Relaxed structures from a DFT study of a (110) superlattice of rutile TiO2 and SiO2; 1 and 1 cation planes in turn, stress-free

They can include metastable forms, forms that only their symmetry keeps from distorting, and reference structures, such as a clean host or a free molecule. Many lattices were held, and may come from another functional. Learned potentials proposed many of the starting structures, and made any amorphous part.

A crystal, started in the rutile structure (TiSiO4), relaxed in PBEsol with the lattice free:
{"group": "Pmm2", "cell": {"a": 6.272, "b": 6.279, "c": 2.796}, "sites": [["O", "2e", 0.3185, 0, 0.0052], ["O", "2f", 0.2123, 0.5, 0.0048], ["O", "2g", 0, 0.1979, 0.5097], ["O", "2h", 0.5, 0.3091, 0.5023], ["Si", "1c", 0.5, 0, 0.5046], ["Si", "1d", 0.5, 0.5, 0.9995], ["Ti", "1a", 0, 0, 0.0081], ["Ti", "1b", 0, 0.5, 0.4595]]}

A crystal, started in the rutile structure (TiSiO4), relaxed in r2SCAN+rVV10 with the lattice free:
{"group": "Pmm2", "cell": {"a": 6.243, "b": 6.262, "c": 2.797}, "sites": [["O", "2e", 0.3189, 0, 0.0045], ["O", "2f", 0.2126, 0.5, 0.0034], ["O", "2g", 0, 0.198, 0.5079], ["O", "2h", 0.5, 0.3088, 0.5023], ["Si", "1c", 0.5, 0, 0.504], ["Si", "1d", 0.5, 0.5, 0], ["Ti", "1a", 0, 0, 0.007], ["Ti", "1b", 0, 0.5, 0.4684]]}

A crystal, started in the rutile structure (TiSiO4), relaxed in LDA with the lattice free:
{"group": "Pmm2", "cell": {"a": 6.218, "b": 6.226, "c": 2.781}, "sites": [["O", "2e", 0.318, 0, 0.0048], ["O", "2f", 0.2124, 0.5, 0.0039], ["O", "2g", 0, 0.1982, 0.5098], ["O", "2h", 0.5, 0.3084, 0.5018], ["Si", "1c", 0.5, 0, 0.5042], ["Si", "1d", 0.5, 0.5, 0.999], ["Ti", "1a", 0, 0, 0.0086], ["Ti", "1b", 0, 0.5, 0.4633]]}
